Relaxed structures: Al0.1875Ga0.8125As/AlAs0.25P0.75 on AlAs0.25P0.75(001)

Each layer is strained to the substrate's lattice, and an alloy is one quasirandom cell.

Bulk Al0.1875Ga0.8125As, strained in its (001) plane (Al0.1875Ga0.8125As), relaxed in r2SCAN+rVV10:
{"group": "Pmm2", "cell": {"a": 7.798, "b": 7.798, "c": 11.556}, "sites": [["Al", "1a", 0, 0, 0.0624], ["Al", "1a", 0, 0, 0.562], ["Al", "1b", 0, 0.5, 0.562], ["As", "2e", 0.2496, 0, 0.6877], ["As", "2e", 0.2498, 0, 0.1875], ["As", "2f", 0.2497, 0.5, 0.6875], ["As", "2f", 0.2501, 0.5, 0.1873], ["As", "2g", 0, 0.2497, 0.9373], ["As", "2g", 0, 0.25, 0.4371], ["As", "2h", 0.5, 0.25, 0.9379], ["As", "2h", 0.5, 0.2501, 0.4378], ["Ga", "1b", 0, 0.5, 0.0621], ["Ga", "1c", 0.5, 0, 0.0629], ["Ga", "1c", 0.5, 0, 0.5629], ["Ga", "1d", 0.5, 0.5, 0.0626], ["Ga", "1d", 0.5, 0.5, 0.5629], ["Ga", "4i", 0.2505, 0.2501, 0.3124], ["Ga", "4i", 0.2506, 0.2503, 0.8126]]}

A superlattice of the two layers (28 Al, 30 As, 20 Ga and 18 P atoms), relaxed in r2SCAN:
96
Lattice="7.798 0 0 0 7.798 0 0 0 33.8641" pbc="T T T"
Ga 3.9 0.002 0.702
Ga 3.911 3.897 0.712
Al 0 7.758 0.734
Ga 7.786 3.933 0.752
As 1.961 3.904 2.165
As 5.836 3.904 2.187
As 1.957 7.793 2.163
As 5.842 7.793 2.166
Ga 1.955 1.949 3.604
Ga 5.843 1.944 3.612
Ga 1.966 5.849 3.615
Ga 5.832 5.854 3.623
As 0.002 1.948 5.051
As 3.897 1.949 5.062
As 3.897 5.849 5.079
As 0.002 5.85 5.05
Al 0.001 0 6.497
Ga 3.898 0.004 6.517
Al 0 3.899 6.494
Ga 3.899 3.895 6.514
As 1.943 0.001 7.953
As 5.855 0.001 7.953
As 1.944 3.898 7.951
As 5.854 3.898 7.95
Ga 1.954 1.95 9.398
Ga 5.845 1.951 9.399
Ga 1.954 5.847 9.397
Ga 5.844 5.847 9.398
As 0.002 1.944 10.839
As 3.898 1.947 10.846
As 0.002 5.853 10.84
As 3.898 5.851 10.847
Al 0 0.001 12.289
Ga 3.899 0 12.298
Ga 0.005 3.898 12.278
Ga 3.894 3.899 12.287
As 1.944 0.003 13.741
As 5.854 0.003 13.739
As 1.947 3.896 13.737
As 5.851 3.897 13.715
Ga 1.951 1.95 15.193
Ga 5.847 1.963 15.176
Ga 1.946 5.847 15.18
Ga 5.852 5.836 15.164
As 3.908 1.961 16.631
As 7.789 1.96 16.631
As 3.908 5.837 16.61
As 7.79 5.838 16.629
Al 3.943 7.788 18.043
Al 7.753 0.001 18.058
Al 3.902 3.91 18.084
Al 7.795 3.899 18.098
P 1.957 3.907 19.448
As 1.957 7.793 19.444
P 5.841 3.905 19.451
P 5.84 7.792 19.452
Al 1.993 1.99 20.831
Al 5.807 1.952 20.798
Al 5.845 5.846 20.823
Al 1.952 5.81 20.856
P 3.907 1.956 22.216
As 7.791 1.955 22.212
P 3.906 5.843 22.195
P 7.79 5.842 22.192
Al 3.905 3.912 23.567
Al 7.793 3.949 23.601
Al 0 7.747 23.593
Al 3.899 7.785 23.559
P 1.957 3.924 24.934
P 5.841 3.924 24.933
P 1.957 7.773 24.933
P 5.841 7.773 24.933
Al 1.949 1.949 26.25
Al 5.849 1.955 26.241
Al 1.955 5.849 26.331
Al 5.843 5.843 26.323
As 3.904 1.957 27.69
As 7.792 1.957 27.691
P 3.905 5.841 27.684
P 7.792 5.841 27.687
Al 7.796 3.943 29.109
Al 3.901 3.951 29.099
Al 3.939 7.747 29.067
Al 7.756 7.754 29.076
P 1.957 3.926 30.461
P 5.841 3.923 30.462
As 1.955 7.775 30.469
P 5.841 7.774 30.467
Al 1.993 1.996 31.825
Al 5.805 1.954 31.788
Al 1.951 5.806 31.894
Al 5.846 5.844 31.856
P 3.909 1.958 33.203
As 7.789 1.954 33.202
P 3.908 5.841 33.223
P 7.788 5.839 33.223
